Relaxed crystal structures

SbPO4 (C2/c), relaxed in r2SCAN:
{"group": "I2/a", "cell": {"a": 5.273, "b": 12.37, "c": 4.457, "beta": 96.1}, "sites": [["Sb", "4e", 0.25, 0.1026, 0], ["P", "4e", 0.25, 0.6136, 0], ["O", "8f", 0.0302, 0.6735, 0.1111], ["O", "8f", 0.1202, 0.536, 0.7411]]}
